Relaxed structures: P63/mmc Ti3Al(10-10) on F-43m CuI(100)

4 cells of Ti3Al(10-10) on 6 of CuI(100), with [1-210] along [001]; the film is strained by +4.3% and −2.9% in the plane and −1.2% along its normal. The learned potential PET-MAD placed the film on the substrate, for up to three pairs of terminations. DFT then relaxed up to 6 Å on each side of the interface, with the rest of the substrate held and the rest of the film rigid, and the same atoms of each slab alone.

The interface (24 Al, 42 Cu, 42 I and 72 Ti atoms), relaxed in r2SCAN+rVV10:
180
Lattice="4.2321 4.2321 0 -12.6964 12.6964 0 0 0 50.4" pbc="T T F"
I -0.016 2.108 7.614
I -4.248 6.34 7.614
I -8.481 10.572 7.614
Cu -0.004 0.801 9.717
Cu -0.004 3.424 9.712
Cu -4.236 5.033 9.717
Cu -4.236 7.657 9.712
Cu -8.468 9.265 9.717
Cu -8.468 11.889 9.712
I -2.119 4.234 10.934
I 2.111 4.23 10.934
I -6.351 8.466 10.934
I -2.121 8.462 10.934
I -10.583 12.698 10.934
I -6.353 12.694 10.934
Cu -2.106 6.347 12.44
Cu 2.11 6.347 12.436
Cu -6.338 10.579 12.44
Cu -2.122 10.579 12.436
Cu -10.57 14.812 12.44
Cu -6.355 14.811 12.436
I 0 2.116 13.94
I -4.232 6.348 13.94
I 0 6.348 13.94
I -8.464 10.58 13.94
I -4.232 10.58 13.94
I -8.464 14.812 13.94
Cu 0 0 15.436
Cu -4.232 4.232 15.436
Cu 0 4.232 15.436
Cu -8.464 8.464 15.436
Cu -4.232 8.464 15.436
Cu -8.464 12.696 15.436
I -2.116 4.232 16.932
I 2.116 4.232 16.932
I -6.348 8.464 16.932
I -2.116 8.464 16.932
I -10.58 12.696 16.932
I -6.348 12.696 16.932
Cu -2.116 2.116 18.429
Cu 2.116 2.116 18.429
Cu -6.348 6.348 18.429
Cu -2.116 6.348 18.429
Cu -10.58 10.58 18.429
Cu -6.348 10.58 18.429
I 0 2.116 19.925
I -4.232 6.348 19.925
I 0 6.348 19.925
I -8.464 10.58 19.925
I -4.232 10.58 19.925
I -8.464 14.812 19.925
Cu 0 0 21.421
Cu -4.232 4.232 21.421
Cu 0 4.232 21.421
Cu -8.464 8.464 21.421
Cu -4.232 8.464 21.421
Cu -8.464 12.696 21.421
I -2.116 4.232 22.917
I 2.116 4.232 22.917
I -6.348 8.464 22.917
I -2.116 8.464 22.917
I -10.58 12.696 22.917
I -6.348 12.696 22.917
Cu 2.097 6.362 24.399
Cu -6.321 10.565 24.395
Cu -10.442 14.809 24.37
Cu -6.474 14.817 24.371
Cu -2.091 6.322 24.486
Cu -6.344 6.373 24.493
I 0.055 1.833 25.696
I -8.508 10.845 25.702
I 0.087 6.266 25.981
I -4.308 10.674 25.969
I -8.46 14.804 25.994
I -4.211 6.412 26.093
Cu 3.603 4.29 27.619
Cu -7.823 12.617 27.624
Cu -1.043 9.388 28.25
I -10.572 12.68 28.211
I -1.406 3.566 28.267
Cu 1.159 5.311 28.349
I -7.04 9.087 28.26
Cu -5.375 11.567 28.347
Cu -2.923 7.667 28.366
Al -0.566 6.903 29.582
Al -3.666 9.961 29.583
Al 2.586 3.726 29.736
Al -6.789 13.157 29.737
Ti 0.357 1.612 29.819
Ti -5.421 7.51 29.839
Ti -8.792 11.041 29.811
Ti -3.009 5.134 29.867
Ti -9.417 13.774 30.506
Ti -7.479 15.809 30.507
Ti -0.011 4.337 30.558
Ti 2.008 6.363 30.565
Ti -6.227 10.515 30.565
Ti -4.194 12.535 30.555
Ti -1.238 9.309 30.674
Ti -3.02 7.532 30.756
Ti 1.642 2.676 32.166
Ti 3.641 4.691 32.196
Ti -2.674 11.043 32.248
Ti -7.846 12.197 32.199
Ti -5.841 14.21 32.162
Ti -1.525 5.838 32.262
Ti 0.488 7.863 32.254
Ti -4.708 9.023 32.263
Ti -4.234 6.311 32.929
Ti -10.567 12.675 32.907
Ti -1.028 3.138 32.951
Al 1.065 5.266 33.02
Ti -7.417 9.509 32.954
Al -5.268 11.621 33.018
Al -8.449 14.792 32.997
Al -2.102 8.446 33.132
Al 0.544 1.567 34.646
Al -2.63 4.741 34.646
Al -5.804 7.915 34.646
Al -8.979 11.089 34.646
Ti 2.663 3.686 34.704
Ti -0.511 6.86 34.704
Ti -3.685 10.034 34.704
Ti -6.86 13.208 34.704
Ti -2.064 2.139 35.424
Ti -0.029 4.166 35.419
Ti -5.238 5.313 35.424
Ti -3.203 7.34 35.419
Ti -8.412 8.487 35.424
Ti -6.377 10.515 35.419
Ti -11.586 11.662 35.424
Ti -9.551 13.689 35.419
Ti -0.473 0.553 37.161
Ti 1.561 2.583 37.16
Ti -3.647 3.728 37.161
Ti -1.613 5.757 37.16
Ti -6.821 6.902 37.161
Ti -4.787 8.931 37.16
Ti -9.995 10.076 37.161
Ti -7.961 12.105 37.16
Al -1.044 3.154 37.936
Ti 1.07 5.269 37.878
Al -4.218 6.328 37.936
Ti -2.104 8.443 37.878
Al -7.392 9.502 37.936
Ti -5.278 11.617 37.878
Al -10.566 12.676 37.936
Ti -8.452 14.791 37.878
Al 2.661 3.686 39.538
Al -0.513 6.86 39.538
Al -3.687 10.034 39.538
Al -6.861 13.208 39.538
Ti 0.551 1.575 39.627
Ti -2.623 4.749 39.627
Ti -5.797 7.923 39.627
Ti -8.971 11.097 39.627
Ti 0.046 4.242 40.336
Ti 2.1 6.298 40.33
Ti -3.128 7.416 40.336
Ti -1.074 9.472 40.33
Ti -6.302 10.59 40.336
Ti -4.248 12.646 40.33
Ti -9.476 13.764 40.336
Ti -7.422 15.82 40.33
Ti 1.653 2.677 42.016
Ti 3.678 4.705 42.012
Ti -1.521 5.851 42.016
Ti 0.504 7.879 42.012
Ti -4.695 9.025 42.016
Ti -2.67 11.053 42.012
Ti -7.869 12.199 42.016
Ti -5.844 14.227 42.012
Ti -1.043 3.161 42.715
Ti -4.217 6.335 42.715
Ti -7.392 9.509 42.715
Ti -10.566 12.683 42.715
Al 1.076 5.278 42.825
Al -2.098 8.453 42.825
Al -5.272 11.627 42.825
Al -8.446 14.801 42.825

The strained slab of P63/mmc Ti3Al(10-10) alone (24 Al and 72 Ti atoms), relaxed in r2SCAN+rVV10:
96
Lattice="4.2321 4.2321 0 -12.6964 12.6964 0 0 0 26.88" pbc="T T F"
Ti 0.552 1.576 6.888
Al 2.661 3.685 6.881
Ti -2.63 4.742 6.888
Al -0.511 6.86 6.881
Ti -5.803 7.918 6.888
Al -3.686 10.034 6.881
Ti -8.977 11.092 6.888
Al -6.86 13.208 6.881
Ti 0.026 4.224 7.686
Ti 2.126 6.323 7.686
Ti -3.148 7.396 7.686
Ti -1.05 9.496 7.685
Ti -6.323 10.571 7.686
Ti -4.223 12.67 7.685
Ti -9.496 13.746 7.686
Ti -7.397 15.846 7.686
Ti 1.635 2.658 9.397
Ti 3.693 4.715 9.394
Ti -1.539 5.832 9.396
Ti 0.518 7.889 9.394
Ti -4.713 9.007 9.396
Ti -2.656 11.063 9.394
Ti -7.887 12.18 9.396
Ti -5.83 14.238 9.394
Ti -1.041 3.155 10.139
Al 1.077 5.273 10.14
Ti -4.215 6.33 10.139
Al -2.098 8.447 10.14
Ti -7.389 9.504 10.139
Al -5.272 11.621 10.14
Ti -10.564 12.677 10.139
Al -8.446 14.796 10.14
Al 0.549 1.571 11.795
Al -2.625 4.745 11.795
Al -5.799 7.919 11.795
Al -8.973 11.093 11.795
Ti 2.668 3.69 11.853
Ti -0.506 6.864 11.853
Ti -3.68 10.038 11.853
Ti -6.854 13.212 11.853
Ti -2.058 2.143 12.573
Ti -0.024 4.17 12.568
Ti -5.232 5.317 12.573
Ti -3.198 7.345 12.568
Ti -8.407 8.491 12.573
Ti -6.372 10.519 12.568
Ti -11.581 11.665 12.573
Ti -9.546 13.693 12.568
Ti -0.468 0.557 14.31
Ti 1.566 2.587 14.309
Ti -3.642 3.732 14.31
Ti -1.608 5.761 14.309
Ti -6.816 6.906 14.31
Ti -4.782 8.935 14.309
Ti -9.99 10.08 14.31
Ti -7.956 12.109 14.309
Ti 1.076 5.273 15.027
Ti -2.099 8.447 15.027
Ti -5.273 11.621 15.027
Ti -8.447 14.795 15.027
Al -1.039 3.158 15.085
Al -4.213 6.332 15.085
Al -7.387 9.506 15.085
Al -10.561 12.68 15.085
Al 2.667 3.69 16.687
Al -0.508 6.864 16.687
Al -3.682 10.038 16.687
Al -6.856 13.212 16.687
Ti 0.556 1.579 16.776
Ti -2.618 4.753 16.776
Ti -5.792 7.927 16.776
Ti -8.966 11.101 16.776
Ti 0.051 4.246 17.485
Ti 2.105 6.302 17.479
Ti -3.123 7.42 17.485
Ti -1.069 9.476 17.479
Ti -6.297 10.594 17.485
Ti -4.243 12.65 17.479
Ti -9.471 13.768 17.485
Ti -7.417 15.824 17.479
Ti 1.659 2.681 19.165
Ti 3.684 4.709 19.161
Ti -1.515 5.855 19.165
Ti 0.51 7.883 19.161
Ti -4.689 9.029 19.165
Ti -2.664 11.057 19.161
Ti -7.864 12.203 19.165
Ti -5.839 14.231 19.161
Ti -1.038 3.165 19.864
Ti -4.212 6.339 19.864
Ti -7.386 9.513 19.864
Ti -10.56 12.688 19.864
Al 1.081 5.282 19.974
Al -2.093 8.457 19.974
Al -5.267 11.631 19.974
Al -8.441 14.805 19.974

The interface (24 Al, 42 Cu, 42 I and 72 Ti atoms), relaxed in r2SCAN+rVV10:
180
Lattice="4.2321 4.2321 0 -12.6964 12.6964 0 0 0 48" pbc="T T F"
I -0.122 2.044 7.38
I -4.354 6.276 7.38
I 0.114 6.283 7.392
I -8.586 10.508 7.38
I -4.118 10.516 7.392
I -8.351 14.748 7.392
Cu 2.108 2.864 8.191
Cu -2.124 7.096 8.191
Cu -6.356 11.328 8.191
Cu 0.019 4.154 8.875
Cu -4.213 8.387 8.875
Cu -0.026 8.394 8.881
Cu -8.445 12.619 8.875
Cu -4.258 12.626 8.881
Cu -8.49 16.858 8.881
I -2.119 4.219 10.48
I 2.112 4.225 10.536
I -6.351 8.451 10.48
I -2.12 8.457 10.536
I -10.583 12.684 10.48
I -6.352 12.689 10.536
Cu -2.116 2.116 12.004
Cu 2.116 2.116 12.004
Cu -6.348 6.348 12.004
Cu -2.116 6.348 12.004
Cu -10.58 10.58 12.004
Cu -6.348 10.58 12.004
I 0 2.116 13.501
I -4.232 6.348 13.501
I 0 6.348 13.501
I -8.464 10.58 13.501
I -4.232 10.58 13.501
I -8.464 14.812 13.501
Cu 0 0 14.997
Cu -4.232 4.232 14.997
Cu 0 4.232 14.997
Cu -8.464 8.464 14.997
Cu -4.232 8.464 14.997
Cu -8.464 12.696 14.997
I -2.116 4.232 16.493
I 2.116 4.232 16.493
I -6.348 8.464 16.493
I -2.116 8.464 16.493
I -10.58 12.696 16.493
I -6.348 12.696 16.493
Cu -2.116 2.116 17.99
Cu 2.116 2.116 17.99
Cu -6.348 6.348 17.99
Cu -2.116 6.348 17.99
Cu -10.58 10.58 17.99
Cu -6.348 10.58 17.99
I 0 2.116 19.486
I -4.232 6.348 19.486
I 0 6.348 19.486
I -8.464 10.58 19.486
I -4.232 10.58 19.486
I -8.464 14.812 19.486
Cu 0 0 20.982
Cu -4.232 4.232 20.982
Cu 0 4.232 20.982
Cu -8.464 8.464 20.982
Cu -4.232 8.464 20.982
Cu -8.464 12.696 20.982
Cu -5.029 6.297 22.28
Cu -9.214 14.835 22.295
I -6.4 8.534 22.394
I -10.56 12.574 22.394
I 2.112 4.27 22.472
I -2.134 8.346 22.504
I -6.319 12.523 22.475
I -2.147 4.238 22.625
Cu -7.125 14.681 23.608
Cu -6.347 10.508 24.11
I -4.727 6.711 25.12
I 0.604 1.193 25.344
I -8.68 10.434 25.266
I -4.091 10.424 25.405
Cu -2.467 4.271 25.581
I 0.688 5.067 25.802
I -8.372 14.324 25.827
Cu -2.451 6.765 26.437
Cu -0.66 8.672 26.437
Cu -1.388 2.212 26.495
Cu -6.371 9.741 26.505
Ti -4.362 8.319 27.675
Ti -2.281 10.485 27.683
Ti -8.617 16.721 27.734
Ti -1.246 4.997 27.827
Ti 0.886 7.248 27.821
Ti -7.695 11.627 27.827
Ti -5.505 13.637 27.813
Ti -10.709 14.636 27.766
Ti 1.491 4.601 28.495
Al -3.849 5.667 28.502
Ti -4.982 10.99 28.479
Ti -1.753 7.804 28.599
Al -7.077 8.822 28.577
Al -10.255 12.029 28.643
Al -0.682 2.475 28.712
Ti -8.061 14.189 28.68
Ti -5.429 7.221 30.129
Al -3.361 9.392 30.118
Ti 0.852 0.868 30.248
Al 2.98 3.014 30.187
Ti -2.36 4.091 30.243
Al -0.185 6.157 30.173
Ti -8.651 10.404 30.221
Al -6.519 12.531 30.196
Ti -5.947 9.929 30.938
Ti -3.908 11.962 30.94
Ti 0.385 3.583 30.969
Ti 2.409 5.609 30.986
Ti -2.784 6.787 30.982
Ti -0.766 8.788 30.989
Ti -9.124 13.118 30.984
Ti -7.104 15.136 31.022
Ti 1.968 1.993 32.706
Ti 4.002 4.022 32.705
Ti -1.206 5.167 32.706
Ti 0.828 7.197 32.705
Ti -4.38 8.341 32.706
Ti -2.346 10.371 32.705
Ti -7.554 11.515 32.706
Ti -5.52 13.545 32.705
Ti -0.721 2.476 33.423
Ti -3.895 5.651 33.423
Ti -7.069 8.825 33.423
Ti -10.243 11.999 33.423
Al 1.397 4.594 33.481
Al -1.777 7.768 33.481
Al -4.951 10.942 33.481
Al -8.125 14.116 33.481
Al 0.868 0.89 35.104
Al -2.306 4.065 35.104
Al -5.48 7.239 35.104
Al -8.654 10.413 35.104
Ti 2.987 3.01 35.161
Ti -0.187 6.184 35.161
Ti -3.361 9.358 35.161
Ti -6.535 12.532 35.161
Ti 0.296 3.49 35.877
Ti 2.493 5.695 35.881
Ti -2.878 6.664 35.877
Ti -0.681 8.869 35.881
Ti -6.052 9.838 35.877
Ti -3.855 12.043 35.881
Ti -9.226 13.012 35.877
Ti -7.029 15.217 35.881
Ti 1.895 1.918 37.626
Ti 4.08 4.106 37.623
Ti -1.279 5.092 37.626
Ti 0.906 7.28 37.623
Ti -4.453 8.266 37.626
Ti -2.268 10.454 37.623
Ti -7.627 11.44 37.626
Ti -5.442 13.628 37.623
Al -0.718 2.482 38.346
Al -3.892 5.656 38.346
Al -7.066 8.83 38.346
Al -10.24 12.004 38.346
Ti 1.401 4.598 38.354
Ti -1.773 7.772 38.354
Ti -4.947 10.946 38.354
Ti -8.122 14.12 38.354
Ti 0.873 0.896 40.007
Ti -2.301 4.07 40.007
Ti -5.476 7.244 40.007
Ti -8.65 10.418 40.007
Al 2.989 3.012 40.051
Al -0.185 6.186 40.051
Al -3.359 9.36 40.051
Al -6.533 12.534 40.051
Ti 0.311 3.51 40.678
Ti 2.486 5.686 40.685
Ti -2.863 6.684 40.678
Ti -0.688 8.86 40.685
Ti -6.037 9.859 40.678
Ti -3.862 12.034 40.685
Ti -9.211 13.033 40.678
Ti -7.036 15.208 40.685

The strained slab of P63/mmc Ti3Al(10-10) alone (24 Al and 72 Ti atoms), relaxed in r2SCAN+rVV10:
96
Lattice="4.2321 4.2321 0 -12.6964 12.6964 0 0 0 25.92" pbc="T T F"
Ti 1.917 1.972 6.545
Ti 3.953 4.008 6.545
Ti -1.257 5.146 6.545
Ti 0.779 7.183 6.545
Ti -4.431 8.319 6.545
Ti -2.395 10.357 6.545
Ti -7.605 11.494 6.545
Ti -5.569 13.53 6.545
Al -0.768 2.461 7.165
Al -3.942 5.635 7.165
Al -7.116 8.809 7.165
Al -10.29 11.983 7.165
Ti 1.348 4.577 7.254
Ti -1.826 7.751 7.254
Ti -5 10.925 7.254
Ti -8.174 14.1 7.254
Ti 0.819 0.874 8.863
Al 2.935 2.99 8.881
Ti -2.355 4.048 8.864
Al -0.239 6.164 8.881
Ti -5.529 7.222 8.864
Al -3.413 9.338 8.881
Ti -8.703 10.396 8.864
Al -6.587 12.512 8.881
Ti 0.332 3.561 9.633
Ti 2.363 5.591 9.633
Ti -2.842 6.735 9.633
Ti -0.811 8.766 9.633
Ti -6.016 9.91 9.633
Ti -3.985 11.94 9.633
Ti -9.19 13.084 9.633
Ti -7.159 15.114 9.633
Ti 1.92 1.976 11.375
Ti 3.954 4.006 11.373
Ti -1.254 5.151 11.375
Ti 0.78 7.18 11.373
Ti -4.428 8.325 11.375
Ti -2.394 10.354 11.373
Ti -7.602 11.499 11.375
Ti -5.568 13.528 11.373
Ti -0.769 2.46 12.091
Al 1.349 4.577 12.149
Ti -3.943 5.634 12.091
Al -1.825 7.751 12.149
Ti -7.117 8.808 12.091
Al -4.999 10.925 12.149
Ti -10.291 11.982 12.091
Al -8.174 14.099 12.149
Al 0.821 0.874 13.772
Ti 2.939 2.993 13.829
Al -2.354 4.048 13.772
Ti -0.235 6.167 13.829
Al -5.528 7.222 13.772
Ti -3.409 9.341 13.829
Al -8.702 10.396 13.772
Ti -6.583 12.515 13.829
Ti 0.248 3.473 14.545
Ti 2.445 5.678 14.549
Ti -2.926 6.647 14.545
Ti -0.729 8.852 14.549
Ti -6.1 9.822 14.545
Ti -3.903 12.027 14.549
Ti -9.274 12.996 14.545
Ti -7.077 15.201 14.549
Ti 1.847 1.901 16.294
Ti 4.032 4.089 16.291
Ti -1.327 5.075 16.294
Ti 0.858 7.263 16.291
Ti -4.501 8.249 16.294
Ti -2.316 10.437 16.291
Ti -7.675 11.423 16.294
Ti -5.49 13.611 16.291
Al -0.766 2.465 17.014
Ti 1.353 4.581 17.022
Al -3.94 5.639 17.014
Ti -1.821 7.755 17.022
Al -7.114 8.813 17.014
Ti -4.995 10.929 17.022
Al -10.288 11.988 17.014
Ti -8.17 14.103 17.022
Ti 0.825 0.879 18.675
Al 2.941 2.995 18.72
Ti -2.349 4.053 18.675
Al -0.233 6.169 18.72
Ti -5.524 7.227 18.675
Al -3.407 9.343 18.72
Ti -8.698 10.401 18.675
Al -6.581 12.517 18.72
Ti 0.263 3.494 19.346
Ti -2.911 6.668 19.346
Ti -6.085 9.842 19.346
Ti -9.259 13.016 19.346
Ti 2.438 5.669 19.353
Ti -0.736 8.843 19.353
Ti -3.91 12.017 19.353
Ti -7.084 15.192 19.353

The interface (24 Al, 42 Cu, 42 I and 72 Ti atoms), relaxed in r2SCAN+rVV10:
180
Lattice="4.2321 4.2321 0 -12.6964 12.6964 0 0 0 50.4" pbc="T T F"
I -0.016 2.108 7.648
I -4.248 6.34 7.648
I -8.481 10.572 7.648
Cu -0.004 3.424 9.746
Cu -4.236 7.657 9.746
Cu -8.468 11.889 9.746
Cu -0.004 0.801 9.751
Cu -4.236 5.033 9.751
Cu -8.468 9.265 9.751
I -2.119 4.234 10.968
I 2.111 4.23 10.968
I -6.351 8.466 10.968
I -2.121 8.462 10.968
I -10.583 12.698 10.968
I -6.353 12.694 10.968
Cu -2.106 6.347 12.474
Cu 2.11 6.347 12.47
Cu -6.338 10.579 12.474
Cu -2.122 10.579 12.47
Cu -10.57 14.812 12.474
Cu -6.355 14.811 12.47
I 0 2.116 13.974
I -4.232 6.348 13.974
I 0 6.348 13.974
I -8.464 10.58 13.974
I -4.232 10.58 13.974
I -8.464 14.812 13.974
Cu 0 0 15.47
Cu -4.232 4.232 15.47
Cu 0 4.232 15.47
Cu -8.464 8.464 15.47
Cu -4.232 8.464 15.47
Cu -8.464 12.696 15.47
I -2.116 4.232 16.966
I 2.116 4.232 16.966
I -6.348 8.464 16.966
I -2.116 8.464 16.966
I -10.58 12.696 16.966
I -6.348 12.696 16.966
Cu -2.116 2.116 18.462
Cu 2.116 2.116 18.462
Cu -6.348 6.348 18.462
Cu -2.116 6.348 18.462
Cu -10.58 10.58 18.462
Cu -6.348 10.58 18.462
I 0 2.116 19.959
I -4.232 6.348 19.959
I 0 6.348 19.959
I -8.464 10.58 19.959
I -4.232 10.58 19.959
I -8.464 14.812 19.959
Cu 0 0 21.455
Cu -4.232 4.232 21.455
Cu 0 4.232 21.455
Cu -8.464 8.464 21.455
Cu -4.232 8.464 21.455
Cu -8.464 12.696 21.455
I -2.116 4.232 22.951
I 2.116 4.232 22.951
I -6.348 8.464 22.951
I -2.116 8.464 22.951
I -10.58 12.696 22.951
I -6.348 12.696 22.951
Cu 2 6.369 24.415
Cu -10.474 10.585 24.427
Cu -10.545 14.823 24.404
Cu -1.988 6.32 24.494
Cu -6.339 6.368 24.503
Cu -6.409 10.585 24.511
I -0.033 1.839 25.644
I -8.398 14.737 25.878
I -4.159 6.302 26.014
I -8.498 10.787 26.013
I -4.264 10.753 25.963
I 0.07 6.368 26.084
Cu 3.227 3.817 27.513
Cu -6.833 13.359 27.564
I -1.556 3.835 28.01
I -6.358 8.687 27.974
I -10.809 13.044 28.128
Cu -5.132 11.861 28.387
Cu 1.383 5.007 28.452
Cu -4.816 5.363 28.489
Cu -3.109 7.225 28.486
Ti 1.946 2.704 29.777
Ti -9.822 9.93 29.8
Ti -7.522 12.194 29.807
Ti -0.366 0.52 29.852
Ti -1.24 5.765 29.91
Ti -6.672 6.864 29.932
Ti -4.529 9.045 29.942
Ti -3.38 3.579 29.961
Al -1.84 8.427 30.455
Ti -7.178 9.513 30.621
Al -8.173 14.791 30.624
Ti -0.693 3.163 30.656
Ti -3.956 6.31 30.705
Ti -10.201 12.675 30.741
Al 1.324 5.275 30.799
Al -4.994 11.593 30.762
Al 0.832 1.55 32.247
Ti 2.901 3.647 32.308
Al -2.35 4.717 32.276
Ti -0.328 6.899 32.293
Al -5.552 7.91 32.269
Ti -3.353 9.949 32.289
Al -8.694 11.066 32.279
Ti -6.595 13.189 32.307
Ti -1.777 2.131 33.052
Ti 0.24 4.158 33.087
Ti -4.948 5.311 33.075
Ti -2.955 7.31 33.078
Ti -8.134 8.465 33.06
Ti -6.099 10.495 33.053
Ti -11.297 11.66 33.062
Ti -9.275 13.672 33.092
Ti -0.202 0.531 34.798
Ti 1.832 2.56 34.797
Ti -3.376 3.705 34.798
Ti -1.342 5.734 34.797
Ti -6.55 6.879 34.798
Ti -4.516 8.908 34.797
Ti -9.724 10.053 34.798
Ti -7.69 12.082 34.797
Ti 1.341 5.246 35.514
Ti -1.833 8.42 35.514
Ti -5.007 11.594 35.514
Ti -8.181 14.768 35.514
Al -0.773 3.131 35.572
Al -3.947 6.305 35.572
Al -7.121 9.479 35.572
Al -10.296 12.653 35.572
Al 2.93 3.66 37.195
Al -0.244 6.834 37.195
Al -3.418 10.008 37.195
Al -6.592 13.182 37.195
Ti 0.817 1.547 37.253
Ti -2.357 4.721 37.253
Ti -5.531 7.895 37.253
Ti -8.705 11.069 37.253
Ti -1.874 2.028 37.968
Ti 0.323 4.232 37.973
Ti -5.048 5.202 37.968
Ti -2.851 7.407 37.973
Ti -8.222 8.376 37.968
Ti -6.025 10.581 37.973
Ti -11.396 11.55 37.968
Ti -9.199 13.755 37.973
Ti -0.275 0.455 39.717
Ti 1.91 2.643 39.714
Ti -3.449 3.629 39.717
Ti -1.264 5.818 39.714
Ti -6.623 6.804 39.717
Ti -4.438 8.992 39.714
Ti -9.797 9.978 39.717
Ti -7.612 12.166 39.714
Ti -0.769 3.135 40.446
Al 1.344 5.252 40.438
Ti -3.943 6.309 40.446
Al -1.83 8.426 40.438
Ti -7.117 9.483 40.446
Al -5.004 11.6 40.438
Ti -10.292 12.657 40.446
Al -8.178 14.774 40.438
Al 0.819 1.549 42.143
Ti 2.935 3.665 42.098
Al -2.355 4.723 42.143
Ti -0.239 6.839 42.098
Al -5.529 7.897 42.143
Ti -3.413 10.014 42.098
Al -8.703 11.072 42.143
Ti -6.588 13.188 42.098
Ti -1.859 2.048 42.77
Ti 0.316 4.223 42.777
Ti -5.033 5.222 42.77
Ti -2.858 7.398 42.777
Ti -8.207 8.396 42.77
Ti -6.032 10.572 42.777
Ti -11.381 11.57 42.77
Ti -9.206 13.746 42.777
